Relaxed point defects in Mg2SSe (R-3m)

Each is one defect in a periodic cell, named by the atoms that it adds and removes. Nearby atoms may have rearranged, and its site needn't be the most stable one. Unless it was free, the lattice is the bulk crystal's, which may come from another functional.

One S vacancy (Mg24S11Se12, charge -2), relaxed in r2SCAN+rVV10:
47
Lattice="-7.5282 2.1732 -6.1488 -1.882 -7.6062 -6.1488 -9.4102 1.0866 6.1488" pbc="T T T"
Se -9.375 -3.248 -9.208
Mg -9.405 -5.431 -7.639
Mg -5.635 -5.414 -7.616
Mg -11.279 -2.173 -7.633
Mg -7.503 -2.178 -7.609
S -15.036 -4.338 -6.153
S -13.172 -1.09 -6.15
S -11.301 -4.351 -6.148
S -7.559 -4.371 -6.123
S -9.449 -1.137 -6.146
Mg -3.582 -6.507 -4.868
Mg -7.451 0.121 -4.876
Mg -17.094 -3.319 -4.821
Mg -13.189 -3.28 -4.663
Mg -5.626 -3.253 -4.65
Mg -7.524 -6.529 -4.648
Mg -9.42 -3.271 -4.644
Mg -11.298 -0.009 -4.646
Se -13.186 -5.469 -3.067
Se -5.61 -5.441 -3.099
Se -15.081 -2.189 -3.118
Se -11.303 -2.209 -3.051
Se -7.514 -2.142 -3.105
Se -13.209 1.088 -3.056
Se -9.371 1.112 -3.133
Se -5.63 1.114 -3.086
Se -9.442 -5.461 -3.023
Se -3.733 -2.158 -3.039
Mg -7.517 -4.341 -1.508
Mg -13.19 -1.099 -1.505
Mg -9.397 -1.08 -1.512
Mg -5.628 -1.074 -1.491
Mg -11.293 2.175 -1.507
Mg -11.365 -4.476 -1.278
Mg -1.728 -1.036 -1.338
Mg -15.237 2.157 -1.286
S -9.367 -3.212 -0.009
S -13.247 -3.13 -0.003
S -14.979 -0.134 -0.004
S -11.256 0.019 -0.028
S -7.515 -0.001 -0.007
S -3.78 -0.013 -0.006
Mg -11.313 -2.176 1.454
Mg -7.538 -2.178 1.476
Mg -13.181 1.065 1.459
Mg -9.41 1.081 1.484
Se -9.442 -1.104 3.052

One S vacancy (Mg24S11Se12, charge -1, atomic moments summing to 0.3 μB), relaxed in r2SCAN+rVV10:
47
Lattice="-7.5282 2.1732 -6.1488 -1.882 -7.6062 -6.1488 -9.4102 1.0866 6.1488" pbc="T T T"
Se -9.393 -3.257 -9.228
Mg -9.406 -5.433 -7.64
Mg -5.638 -5.422 -7.619
Mg -11.283 -2.175 -7.633
Mg -7.512 -2.178 -7.617
S -11.292 -4.351 -6.151
S -15.042 -4.344 -6.152
S -7.548 -4.363 -6.143
S -9.423 -1.105 -6.15
Mg -3.636 -6.524 -4.822
Mg -17.046 -3.32 -4.777
Mg -7.469 0.105 -4.822
Mg -7.525 -6.524 -4.656
Mg -13.179 -3.268 -4.669
Mg -9.412 -3.264 -4.656
Mg -5.628 -3.254 -4.659
Mg -11.304 -0.011 -4.653
Se -13.18 -5.447 -3.073
Se -5.617 -5.445 -3.096
Se -15.085 -2.193 -3.108
Se -11.295 -2.204 -3.057
Se -7.521 -2.147 -3.098
Se -13.199 1.095 -3.059
Se -9.385 1.098 -3.124
Se -5.635 1.097 -3.083
Se -9.431 -5.45 -3.031
Se -3.734 -2.16 -3.047
Mg -7.512 -4.341 -1.502
Mg -13.189 -1.098 -1.497
Mg -9.404 -1.088 -1.5
Mg -5.638 -1.082 -1.487
Mg -11.291 2.175 -1.499
Mg -1.774 -1.033 -1.381
Mg -11.347 -4.457 -1.332
Mg -15.181 2.173 -1.333
S -5.644 -3.261 -0.004
S -13.222 -3.174 -0.003
S -9.393 -3.246 -0.005
S -15.005 -0.091 -0.003
S -11.267 0.013 -0.015
S -7.524 -0.001 -0.003
S -3.774 -0.009 -0.002
Mg -11.305 -2.172 1.461
Mg -7.533 -2.178 1.479
Mg -13.177 1.07 1.464
Mg -9.411 1.082 1.485
Se -9.423 -1.094 3.072

One Se vacancy (Mg24S12Se11, charge -2), loosely relaxed in r2SCAN+rVV10:
47
Lattice="-7.5282 2.1732 -6.1488 -1.882 -7.6062 -6.1488 -9.4102 1.0866 6.1488" pbc="T T T"
Se -9.429 -3.242 -9.223
Mg -9.405 -5.429 -7.617
Mg -5.637 -5.439 -7.594
Mg -11.302 -2.171 -7.594
Mg -7.538 -2.166 -7.593
S -15.063 -4.313 -6.182
S -11.289 -4.373 -6.119
S -7.574 -4.368 -6.104
S -9.416 -1.102 -6.138
Mg -3.773 -6.504 -4.71
Mg -16.946 -3.256 -4.684
Mg -5.639 -3.253 -4.698
Mg -13.18 -3.231 -4.677
Mg -11.287 0.006 -4.695
Mg -7.516 -0.004 -4.71
Mg -7.688 -6.485 -4.512
Mg -9.446 -3.383 -4.512
Se -13.156 -5.438 -3.094
Se -5.664 -5.418 -3.059
Se -15.085 -2.188 -3.057
Se -7.512 -2.169 -3.065
Se -3.765 -2.173 -3.077
Se -11.334 -2.097 -3.077
Se -13.135 1.016 -3.076
Se -9.381 1.109 -3.099
Se -5.633 1.076 -3.08
Mg -11.113 -4.386 -1.659
Mg -15.022 2.321 -1.656
Mg -7.722 -4.433 -1.637
Mg -13.183 -1.09 -1.458
Mg -9.429 -1.071 -1.485
Mg -5.647 -1.086 -1.45
Mg -1.891 -1.086 -1.46
Mg -11.29 2.152 -1.479
S -11.252 -6.493 -0.046
S -13.158 -3.26 -0.011
S -9.385 -3.263 -0.012
S -5.634 -3.246 -0.012
S -15.051 0.02 -0.016
S -11.303 -0.008 0.005
S -7.557 0.01 0.007
S -3.784 0.008 0.01
Mg -11.293 -2.171 1.442
Mg -13.168 1.09 1.44
Mg -7.509 -2.187 1.476
Mg -9.237 1.168 1.616
Se -9.425 -1.087 3.06

One Se vacancy (Mg24S12Se11, charge -1, atomic moments summing to 0.3 μB), loosely relaxed in r2SCAN+rVV10:
47
Lattice="-7.5282 2.1732 -6.1488 -1.882 -7.6062 -6.1488 -9.4102 1.0866 6.1488" pbc="T T T"
Se -9.422 -3.243 -9.226
Mg -9.41 -5.432 -7.622
Mg -5.641 -5.44 -7.595
Mg -11.306 -2.172 -7.602
Mg -7.535 -2.166 -7.595
S -15.064 -4.321 -6.175
S -11.286 -4.366 -6.127
S -7.575 -4.368 -6.099
S -9.414 -1.098 -6.141
Mg -3.769 -6.505 -4.709
Mg -16.941 -3.255 -4.683
Mg -5.645 -3.256 -4.688
Mg -13.177 -3.23 -4.682
Mg -11.304 -0.001 -4.693
Mg -7.52 -0.002 -4.708
Mg -7.692 -6.484 -4.491
Mg -9.454 -3.401 -4.489
Se -13.168 -5.428 -3.091
Se -5.652 -5.43 -3.062
Se -15.079 -2.189 -3.055
Se -7.524 -2.161 -3.066
Se -3.764 -2.17 -3.077
Se -11.332 -2.098 -3.077
Se -13.138 1.017 -3.074
Se -9.391 1.107 -3.1
Se -5.634 1.077 -3.078
Mg -7.746 -4.454 -1.663
Mg -11.118 -4.382 -1.674
Mg -15.013 2.33 -1.673
Mg -13.167 -1.081 -1.461
Mg -9.43 -1.068 -1.478
Mg -5.651 -1.093 -1.454
Mg -1.884 -1.085 -1.468
Mg -11.292 2.152 -1.474
S -11.248 -6.493 -0.056
S -13.166 -3.26 -0.01
S -9.394 -3.26 -0.015
S -5.653 -3.261 -0.02
S -15.053 0.016 -0.012
S -11.283 0.009 0.013
S -7.546 0.007 0.009
S -3.775 0.008 0.005
Mg -11.289 -2.162 1.447
Mg -13.163 1.092 1.446
Mg -7.507 -2.189 1.47
Mg -9.215 1.188 1.639
Se -9.413 -1.093 3.062

One interstitial S atom (Mg24S13Se12, charge -2), loosely relaxed in r2SCAN+rVV10:
49
Lattice="-7.5282 2.1732 -6.1488 -1.882 -7.6062 -6.1488 -9.4102 1.0866 6.1488" pbc="T T T"
Se -9.442 -3.265 -9.239
Mg -5.711 -5.569 -7.655
Mg -7.677 -2.168 -7.658
Mg -9.433 -5.452 -7.595
Mg -11.323 -2.157 -7.496
S -3.886 -4.846 -6.313
S -6.136 -0.951 -6.32
S -15.065 -4.369 -6.156
S -7.552 -4.364 -6.14
S -11.205 -4.212 -6.126
S -13.289 -1.157 -6.006
S -9.486 -1.096 -6.038
Mg -5.552 -3.206 -4.814
Mg -3.786 -6.585 -4.703
Mg -7.476 -6.504 -4.654
Mg -16.963 -3.277 -4.698
Mg -9.367 -3.225 -4.654
Mg -7.589 0.007 -4.703
Mg -13.189 -3.302 -4.638
Mg -11.338 -0.029 -4.65
Se -13.168 -5.501 -3.158
Se -9.331 1.129 -3.182
Se -9.396 -5.428 -3.061
Se -5.643 -5.381 -3.06
Se -15.119 -2.213 -3.066
Se -7.483 -2.202 -3.054
Se -5.657 1.056 -3.096
Se -11.294 -2.19 -3.037
Se -13.19 1.088 -3.036
Se -3.8 -2.201 -2.576
Mg -13.228 -1.121 -1.657
Mg -11.342 -4.388 -1.482
Mg -9.296 -1.069 -1.535
Mg -15.116 2.146 -1.483
Mg -11.217 2.266 -1.539
Mg -7.524 -4.349 -1.438
Mg -1.882 -1.09 -1.383
Mg -5.646 -1.125 -1.346
S -10.66 0.368 -0.274
S -11.252 -6.501 -0.047
S -9.432 -3.258 -0.011
S -7.373 0.004 0.025
S -3.807 -0.064 0.112
S -12.986 -0.983 0.636
Mg -11.222 -2.222 1.506
Mg -7.571 -2.173 1.51
Mg -9.309 1.146 1.455
Mg -13.159 1.168 1.502
Se -9.465 -1.051 2.985

One interstitial S atom (Mg24S13Se12, charge -1, atomic moments summing to 0.6 μB), loosely relaxed in r2SCAN+rVV10:
49
Lattice="-7.5282 2.1732 -6.1488 -1.882 -7.6062 -6.1488 -9.4102 1.0866 6.1488" pbc="T T T"
Se -9.458 -3.325 -9.198
Mg -5.738 -5.518 -7.606
Mg -7.644 -2.215 -7.605
Mg -9.556 -5.52 -7.527
Mg -11.335 -2.162 -7.541
S -3.915 -4.585 -6.182
S -5.925 -1.101 -6.181
S -15.081 -4.389 -6.133
S -7.566 -4.372 -6.134
S -11.217 -4.154 -6.093
S -13.268 -1.144 -6.056
S -9.472 -1.066 -6.132
Mg -3.793 -6.575 -4.731
Mg -7.488 -6.53 -4.661
Mg -16.999 -3.299 -4.701
Mg -13.185 -3.302 -4.658
Mg -9.396 -3.225 -4.662
Mg -5.574 -3.221 -4.742
Mg -7.588 -0.003 -4.73
Mg -11.331 -0.025 -4.646
Se -9.357 1.114 -3.262
Se -13.216 -5.476 -3.103
Se -5.671 -5.417 -3.071
Se -15.146 -2.227 -3.094
Se -7.525 -2.208 -3.07
Se -9.396 -5.428 -3.028
Se -11.323 -2.178 -3.018
Se -13.192 1.055 -3.017
Se -5.724 1.073 -3.049
Se -3.895 -2.251 -2.86
Mg -13.358 -1.198 -1.604
Mg -9.314 -1.179 -1.573
Mg -11.323 2.299 -1.574
Mg -11.354 -4.35 -1.462
Mg -1.922 -1.113 -1.475
Mg -15.086 2.118 -1.462
Mg -7.546 -4.359 -1.421
Mg -5.656 -1.134 -1.391
S -10.361 0.536 -0.354
S -9.457 -3.264 0.016
S -3.775 -0.068 0.017
S -7.323 -0.036 0.055
S -12.297 -0.586 0.383
Mg -7.567 -2.166 1.49
Mg -11.334 -2.35 1.6
Mg -13.346 1.131 1.6
Mg -9.3 1.148 1.633
Se -9.465 -1.106 3.045
S -9.394 1.092 6.077

One interstitial Se atom (Mg24S12Se13, charge -2), relaxed in r2SCAN+rVV10:
49
Lattice="-7.5282 2.1732 -6.1488 -1.882 -7.6062 -6.1488 -9.4102 1.0866 6.1488" pbc="T T T"
Se -9.439 -3.291 -9.224
Mg -5.719 -5.576 -7.657
Mg -7.686 -2.169 -7.658
Mg -9.468 -5.469 -7.575
Mg -11.322 -2.154 -7.489
S -3.892 -4.86 -6.33
S -6.153 -0.948 -6.329
S -7.564 -4.37 -6.153
S -15.064 -4.346 -6.169
S -11.209 -4.205 -6.117
S -13.298 -1.161 -6.001
S -9.481 -1.102 -6.026
Mg -5.634 -3.254 -4.811
Mg -3.788 -6.582 -4.704
Mg -7.477 -6.497 -4.656
Mg -16.975 -3.286 -4.71
Mg -9.362 -3.23 -4.656
Mg -11.338 -0.03 -4.659
Mg -7.591 0.006 -4.703
Mg -13.187 -3.303 -4.639
Se -13.148 -5.495 -3.153
Se -9.335 1.127 -3.192
Se -9.391 -5.425 -3.056
Se -5.642 -5.379 -3.055
Se -15.152 -2.232 -3.087
Se -7.477 -2.201 -3.054
Se -5.686 1.072 -3.074
Se -11.274 -2.201 -3.049
Se -13.186 1.11 -3.049
Se -3.781 -2.184 -2.554
Mg -13.249 -1.133 -1.765
Mg -11.337 -4.384 -1.479
Mg -9.291 -1.082 -1.544
Mg -15.109 2.147 -1.479
Mg -11.224 2.27 -1.545
Mg -7.515 -4.342 -1.448
Mg -1.869 -1.082 -1.367
Mg -5.644 -1.126 -1.338
S -10.627 0.381 -0.294
S -11.247 -6.498 -0.049
S -9.411 -3.272 -0.02
S -7.362 -0.003 0.032
S -3.812 -0.057 0.123
Se -12.968 -0.972 0.638
Mg -7.569 -2.168 1.511
Mg -9.303 1.145 1.468
Mg -11.137 -2.286 1.551
Mg -13.189 1.271 1.554
Se -9.449 -1.039 2.995

One interstitial Se atom (Mg24S12Se13, charge -1, atomic moments summing to 0.6 μB), relaxed in r2SCAN+rVV10:
49
Lattice="-7.5282 2.1732 -6.1488 -1.882 -7.6062 -6.1488 -9.4102 1.0866 6.1488" pbc="T T T"
Se -9.46 -3.375 -9.171
Mg -5.755 -5.51 -7.595
Mg -11.335 -2.153 -7.551
Mg -7.646 -2.234 -7.596
Mg -9.659 -5.579 -7.479
S -3.915 -4.569 -6.177
S -9.463 -1.066 -6.154
S -5.911 -1.111 -6.177
S -15.091 -4.383 -6.132
S -7.572 -4.375 -6.128
S -11.223 -4.091 -6.066
S -13.265 -1.143 -6.053
Mg -3.796 -6.575 -4.742
Mg -7.483 -6.529 -4.661
Mg -17.019 -3.31 -4.704
Mg -13.188 -3.299 -4.662
Mg -9.392 -3.22 -4.661
Mg -5.61 -3.242 -4.744
Mg -11.328 -0.024 -4.667
Mg -7.589 -0.005 -4.743
Se -9.371 1.105 -3.314
Se -13.221 -5.462 -3.084
Se -5.68 -5.408 -3.075
Se -15.177 -2.246 -3.117
Se -7.521 -2.22 -3.075
Se -9.379 -5.418 -3.018
Se -11.328 -2.174 -3.024
Se -13.191 1.051 -3.024
Se -5.768 1.096 -3.023
Se -3.893 -2.251 -2.896
Mg -13.398 -1.22 -1.657
Mg -9.331 -1.224 -1.583
Mg -11.372 2.307 -1.584
Mg -11.349 -4.343 -1.464
Mg -1.923 -1.113 -1.476
Mg -15.079 2.117 -1.464
Mg -7.539 -4.356 -1.416
Mg -5.647 -1.138 -1.402
S -10.179 0.642 -0.411
S -11.268 -6.509 -0.085
S -9.457 -3.276 0.017
S -3.769 -0.062 -0.005
S -7.271 -0.073 0.081
Se -12.196 -0.526 0.354
Mg -7.566 -2.171 1.486
Mg -11.304 -2.414 1.651
Mg -9.31 1.143 1.707
Mg -13.386 1.191 1.65
Se -9.456 -1.116 3.064

One interstitial Mg atom (Mg25S12Se12, charge +2), loosely relaxed in r2SCAN+rVV10:
49
Lattice="-7.5282 2.1732 -6.1488 -1.882 -7.6062 -6.1488 -9.4102 1.0866 6.1488" pbc="T T T"
Se -9.41 -3.297 -9.201
Mg -9.425 -5.447 -7.645
Mg -5.704 -5.435 -7.604
Mg -11.274 -2.179 -7.607
Mg -7.557 -2.229 -7.604
S -3.799 -4.395 -6.183
S -15.053 -4.303 -6.178
S -11.283 -4.304 -6.171
S -5.706 -1.098 -6.185
S -7.552 -4.363 -6.143
S -18.783 -4.327 -6.114
S -9.415 -1.107 -6.121
Mg -5.692 -3.289 -4.718
Mg -16.901 -3.241 -4.655
Mg -13.167 -3.211 -4.696
Mg -7.486 -6.525 -4.638
Mg -3.793 -6.537 -4.626
Mg -9.392 -3.223 -4.638
Mg -11.323 -0.021 -4.616
Mg -7.554 -0.019 -4.626
Se -13.181 -5.371 -3.064
Se -9.362 -5.406 -3.053
Se -5.626 -5.415 -3.068
Se -15.061 -2.179 -3.076
Se -11.295 -2.187 -3.056
Se -7.5 -2.168 -3.068
Se -3.817 -2.21 -3.085
Se -13.187 1.087 -3.057
Se -9.428 1.074 -3.059
Se -5.671 1.096 -3.054
Mg -11.256 -4.36 -1.497
Mg -7.472 -4.315 -1.491
Mg -13.21 -1.11 -1.501
Mg -9.384 -1.108 -1.504
Mg -5.639 -1.073 -1.459
Mg -15.05 2.21 -1.498
Mg -11.295 2.207 -1.504
Mg -1.864 -1.079 -1.07
S -9.374 -3.278 -0.028
S -5.626 -3.25 -0.004
S -11.302 0.001 -0.045
S -7.488 -0.015 -0.023
S -3.783 0.001 0.028
Mg -11.305 -2.595 1.316
Mg -13.537 1.283 1.303
Mg -9.035 1.305 1.33
Mg -7.48 -2.195 1.452
Mg -11.287 0.001 2.265
Se -9.359 -1.13 3.085

One interstitial Mg atom (Mg25S12Se12, charge +1, atomic moments summing to 0.3 μB), loosely relaxed in r2SCAN+rVV10:
49
Lattice="-7.5282 2.1732 -6.1488 -1.882 -7.6062 -6.1488 -9.4102 1.0866 6.1488" pbc="T T T"
Se -9.411 -3.288 -9.204
Mg -9.424 -5.443 -7.647
Mg -5.695 -5.439 -7.599
Mg -11.273 -2.163 -7.619
Mg -7.556 -2.213 -7.601
S -3.786 -4.386 -6.177
S -15.066 -4.316 -6.183
S -11.269 -4.301 -6.181
S -5.692 -1.086 -6.178
S -7.554 -4.362 -6.141
S -18.771 -4.318 -6.108
S -9.427 -1.105 -6.112
Mg -5.697 -3.29 -4.716
Mg -16.901 -3.242 -4.656
Mg -13.167 -3.214 -4.7
Mg -7.485 -6.531 -4.642
Mg -3.791 -6.529 -4.634
Mg -9.397 -3.22 -4.643
Mg -11.327 -0.024 -4.614
Mg -7.549 -0.02 -4.634
Se -9.339 -5.397 -3.054
Se -5.633 -5.434 -3.058
Se -13.216 -5.311 -3.08
Se -15.073 -2.185 -3.076
Se -11.284 -2.185 -3.056
Se -7.523 -2.164 -3.06
Se -3.851 -2.22 -3.128
Se -13.174 1.095 -3.055
Se -9.427 1.074 -3.069
Se -5.672 1.097 -3.054
Mg -11.271 -4.371 -1.508
Mg -7.472 -4.317 -1.487
Mg -13.212 -1.111 -1.504
Mg -9.402 -1.096 -1.482
Mg -5.629 -1.078 -1.469
Mg -15.064 2.2 -1.508
Mg -11.292 2.18 -1.481
Mg -1.857 -1.069 -1.085
S -9.384 -3.288 -0.036
S -5.628 -3.251 -0.007
S -11.346 -0.036 -0.032
S -7.474 -0.007 -0.031
S -3.789 -0.006 0.039
Mg -11.295 -2.573 1.319
Mg -13.519 1.276 1.322
Mg -9.039 1.296 1.346
Mg -7.477 -2.196 1.448
Mg -11.249 0.021 2.317
Se -9.316 -1.186 3.063

S in place of one Mg atom (Mg23S13Se12, charge +2), loosely relaxed in r2SCAN+rVV10:
48
Lattice="-7.5282 2.1732 -6.1488 -1.882 -7.6062 -6.1488 -9.4102 1.0866 6.1488" pbc="T T T"
Se -9.402 -3.395 -9.103
S -9.402 -5.434 -7.996
Mg -11.374 -2.175 -7.566
Mg -5.611 -5.376 -7.541
Mg -7.461 -2.172 -7.541
S -15.088 -4.371 -6.119
S -11.356 -4.306 -6.11
S -7.461 -4.308 -6.113
S -9.439 -1.07 -6.129
S -7.533 2.169 -6.102
Mg -3.83 -6.487 -4.773
Mg -16.882 -3.227 -4.761
Mg -11.456 -0.093 -4.816
Mg -7.532 -0.073 -4.77
Mg -7.562 -6.503 -4.698
Mg -9.413 -3.297 -4.698
Mg -13.192 -3.26 -4.635
Mg -5.629 -3.248 -4.639
Se -9.444 -5.452 -3.056
Se -13.251 -5.439 -3.064
Se -5.637 -5.438 -3.082
Se -7.53 -2.162 -3.08
Se -3.755 -2.166 -3.073
Se -11.244 -2.113 -3.086
Se -13.101 1.099 -3.088
Se -15.065 -2.178 -3.049
Se -9.268 1.171 -2.971
Se -5.76 1.159 -2.954
Mg -7.564 -4.366 -1.51
Mg -11.296 -4.34 -1.485
Mg -13.154 -1.073 -1.532
Mg -1.882 -1.086 -1.46
Mg -15.053 2.166 -1.485
Mg -9.347 -1.151 -1.428
Mg -5.692 -1.154 -1.418
Mg -11.319 2.263 -1.43
S -11.236 0.034 -0.071
S -9.448 -3.272 0.033
S -5.727 -3.303 -0.021
S -13.118 -3.23 0.029
S -7.528 -0.072 0.04
S -15.004 0.035 0.03
S -3.767 -0.033 0.02
Mg -11.282 -1.999 1.344
Mg -13.018 1.01 1.343
Mg -9.376 1.107 1.441
Mg -7.539 -2.187 1.514
Se -9.454 -1.153 3.083

S in place of one Mg atom (Mg23S13Se12, charge -2), loosely relaxed in r2SCAN+rVV10:
48
Lattice="-7.5282 2.1732 -6.1488 -1.882 -7.6062 -6.1488 -9.4102 1.0866 6.1488" pbc="T T T"
Se -9.425 -3.227 -9.277
Mg -5.569 -5.54 -7.792
Mg -7.578 -2.059 -7.787
Mg -11.288 -2.29 -7.647
S -6.821 -3.946 -6.467
S -8.556 -4.922 -6.15
S -15.134 -4.327 -6.192
S -9.412 -1.141 -6.18
S -11.591 -4.325 -6.118
Mg -7.674 -6.662 -4.674
Mg -9.602 -3.299 -4.663
Mg -13.252 -3.241 -4.742
Mg -11.29 0.006 -4.702
Mg -3.768 -6.546 -4.63
Mg -17.006 -3.301 -4.644
Mg -5.53 -3.191 -4.579
Mg -7.551 0.013 -4.632
Se -5.732 -5.443 -3.169
Se -7.579 -2.239 -3.167
Se -15.003 -2.14 -3.224
Se -13.16 -5.476 -3.105
Se -11.337 -2.177 -3.078
Se -3.772 -2.177 -3.055
Se -9.481 1.044 -3.13
Se -13.203 1.05 -3.075
Se -5.628 1.057 -3.122
Se -9.511 -5.489 -3.003
Mg -11.306 -4.377 -1.463
Mg -7.56 -4.365 -1.509
Mg -13.21 -1.107 -1.468
Mg -9.44 -1.08 -1.518
Mg -1.917 -1.109 -1.463
Mg -5.744 -1.029 -1.497
Mg -11.303 2.147 -1.52
Mg -15.091 2.179 -1.463
S -5.623 -3.251 -0.099
S -13.075 -3.269 -0.032
S -9.433 -3.338 -0.042
S -7.657 -0.267 0.027
S -11.342 -0.027 -0.017
S -3.815 0.026 -0.032
S -0.083 -0.045 0.004
S -15.012 0.092 -0.034
Mg -9.408 1.087 1.336
Mg -7.549 -2.248 1.404
Mg -11.281 -2.222 1.457
Mg -13.213 1.123 1.46
Se -9.438 -1.055 3.046

S in place of one Mg atom (Mg23S13Se12, charge -4), relaxed in r2SCAN+rVV10:
48
Lattice="-7.5282 2.1732 -6.1488 -1.882 -7.6062 -6.1488 -9.4102 1.0866 6.1488" pbc="T T T"
Se -9.403 -2.978 -9.73
Mg -5.649 -5.464 -7.585
Mg -7.925 -2.873 -7.577
Mg -11.05 -2.768 -7.557
S -9.512 -4.579 -7.145
S -15.247 -4.272 -6.183
S -9.349 -1.139 -6.205
S -6.914 -4.34 -5.817
S -11.978 -4.315 -5.741
Mg -9.486 -3.528 -4.969
Mg -7.552 -6.506 -4.772
Mg -3.756 -6.532 -4.685
Mg -17.024 -3.296 -4.715
Mg -11.265 -0.057 -4.713
Mg -7.483 -0.017 -4.668
Mg -5.377 -3.132 -4.568
Mg -13.47 -3.113 -4.478
Se -9.449 1.036 -3.199
Se -9.375 -5.399 -3.115
Se -11.291 -2.152 -3.085
Se -7.499 -2.176 -3.115
Se -13.165 1.129 -3.056
Se -5.614 1.112 -3.107
Se -5.549 -5.457 -2.971
Se -15.203 -2.057 -3.003
Se -3.709 -2.127 -3.016
Se -13.224 -5.455 -2.945
Mg -9.31 -1.02 -1.559
Mg -11.264 -4.308 -1.521
Mg -7.45 -4.303 -1.492
Mg -13.195 -1.053 -1.494
Mg -1.859 -1.148 -1.474
Mg -5.698 -1.036 -1.497
Mg -15.09 2.142 -1.498
Mg -11.216 2.18 -1.484
S -9.342 -3.219 -0.15
S -13.066 -3.205 -0.125
S -11.308 0.055 -0.057
S -5.67 -3.209 0.039
S -3.766 -0.046 0.025
S -14.966 0.068 0.009
S -7.522 -0.126 0.056
Mg -11.213 -1.99 1.283
Mg -9.357 1.139 1.4
Mg -7.552 -2.141 1.451
Mg -13.207 1.157 1.508
Se -9.408 -0.996 3.015
S -9.448 1.058 6.086

S in place of one Mg atom (Mg23S13Se12, charge +1, atomic moments summing to 0.7 μB), relaxed in r2SCAN+rVV10:
48
Lattice="-7.5282 2.1732 -6.1488 -1.882 -7.6062 -6.1488 -9.4102 1.0866 6.1488" pbc="T T T"
Se -9.389 -3.4 -9.123
S -9.281 -5.361 -8.018
Mg -5.611 -5.374 -7.526
Mg -11.365 -2.192 -7.547
Mg -7.459 -2.172 -7.526
S -9.43 -1.107 -6.171
S -15.069 -4.36 -6.127
S -11.355 -4.319 -6.109
S -13.217 -1.11 -6.136
S -7.535 2.17 -6.124
S -7.366 -4.252 -6.027
Mg -16.879 -3.225 -4.779
Mg -3.844 -6.556 -4.726
Mg -7.561 -6.495 -4.708
Mg -9.407 -3.3 -4.708
Mg -11.382 -0.051 -4.721
Mg -7.602 -0.05 -4.726
Mg -13.174 -3.274 -4.645
Mg -5.605 -3.235 -4.609
Se -9.506 1.033 -3.168
Se -13.253 -5.452 -3.065
Se -9.435 -5.447 -3.057
Se -5.634 -5.441 -3.058
Se -11.284 -2.186 -3.07
Se -7.531 -2.158 -3.057
Se -3.757 -2.168 -3.068
Se -13.183 1.102 -3.071
Se -15.071 -2.182 -3.045
Se -5.758 1.173 -2.975
Mg -7.542 -4.354 -1.496
Mg -11.3 -4.345 -1.48
Mg -13.16 -1.077 -1.524
Mg -9.364 -1.08 -1.49
Mg -1.891 -1.091 -1.46
Mg -15.06 2.167 -1.479
Mg -11.265 2.213 -1.49
Mg -5.7 -1.14 -1.397
S -11.248 0.026 -0.068
S -9.429 -3.262 0.023
S -7.538 -0.064 0.04
S -3.793 -0.006 -0.021
S -13.098 -3.251 0.053
S -15.012 0.062 0.054
Mg -11.27 -2.007 1.341
Mg -13.019 1.024 1.341
Mg -9.369 1.112 1.433
Mg -7.542 -2.165 1.503
Se -9.466 -1.147 3.082

S in place of one Mg atom (Mg23S13Se12, charge -1, atomic moments summing to 0.6 μB), loosely relaxed in r2SCAN+rVV10:
48
Lattice="-7.5282 2.1732 -6.1488 -1.882 -7.6062 -6.1488 -9.4102 1.0866 6.1488" pbc="T T T"
Se -9.425 -3.244 -9.239
Mg -5.538 -5.589 -7.797
Mg -7.59 -2.013 -7.778
Mg -11.317 -2.275 -7.66
S -6.843 -3.985 -6.48
S -15.145 -4.332 -6.199
S -9.417 -1.119 -6.185
S -8.556 -4.891 -6.089
S -11.578 -4.312 -6.126
Mg -17.014 -3.305 -4.65
Mg -13.261 -3.254 -4.728
Mg -9.677 -3.182 -4.681
Mg -11.288 0.01 -4.695
Mg -3.762 -6.544 -4.634
Mg -7.55 0.018 -4.635
Mg -5.521 -3.178 -4.548
Se -5.741 -5.45 -3.179
Se -15.035 -2.161 -3.161
Se -7.594 -2.244 -3.174
Se -13.135 -5.478 -3.111
Se -9.456 -5.461 -3.141
Se -11.363 -2.163 -3.057
Se -13.206 1.026 -3.06
Se -9.47 1.052 -3.139
Se -5.636 1.058 -3.101
Se -3.757 -2.169 -3.047
Mg -7.548 -4.359 -1.502
Mg -11.31 -4.348 -1.479
Mg -9.436 -1.071 -1.52
Mg -5.748 -1.057 -1.51
Mg -1.9 -1.101 -1.475
Mg -11.296 2.144 -1.526
Mg -15.069 2.161 -1.478
Mg -13.207 -1.102 -1.437
S -5.636 -3.257 -0.065
S -13.099 -3.271 -0.007
S -9.446 -3.345 -0.048
S -7.638 -0.265 0.026
S -11.335 -0.024 -0.015
S -3.802 0.009 -0.038
S -0.05 -0.026 -0.039
S -15.031 0.073 -0.014
Mg -9.427 1.072 1.307
Mg -7.564 -2.252 1.419
Mg -11.283 -2.218 1.467
Mg -5.732 0.83 1.451
Mg -13.21 1.117 1.462
Se -9.427 -1.041 3.039
